Relaxed crystal structures

CuHgInTe3 (C2221), relaxed in r2SCAN+rVV10:
{"group": "C222_1", "cell": {"a": 6.289, "b": 19.05, "c": 6.295}, "sites": [["Cu", "4b", 0, 0.9219, 0.25], ["In", "4b", 0, 0.5818, 0.25], ["Hg", "4b", 0, 0.2486, 0.25], ["Te", "4a", 0.2199, 0, 0], ["Te", "8c", 0.7676, 0.1593, 0.9792]]}

CdIn4Sb4Te (P1), relaxed in r2SCAN+rVV10:
{"group": "P1", "cell": {"a": 6.532, "b": 7.998, "c": 8.005, "alpha": 80.32, "beta": 65.92, "gamma": 65.78}, "sites": [["Cd", "1a", 0, 0, 0], ["In", "1a", 0.1767, 0.4106, 0.2061], ["In", "1a", 0.4023, 0.8052, 0.396], ["In", "1a", 0.6044, 0.1962, 0.5843], ["In", "1a", 0.7979, 0.6133, 0.7918], ["Sb", "1a", 0.054, 0.1014, 0.2919], ["Sb", "1a", 0.2512, 0.5045, 0.4956], ["Sb", "1a", 0.4395, 0.9069, 0.6991], ["Sb", "1a", 0.8442, 0.7078, 0.0926], ["Te", "1a", 0.6396, 0.3076, 0.8959]]}
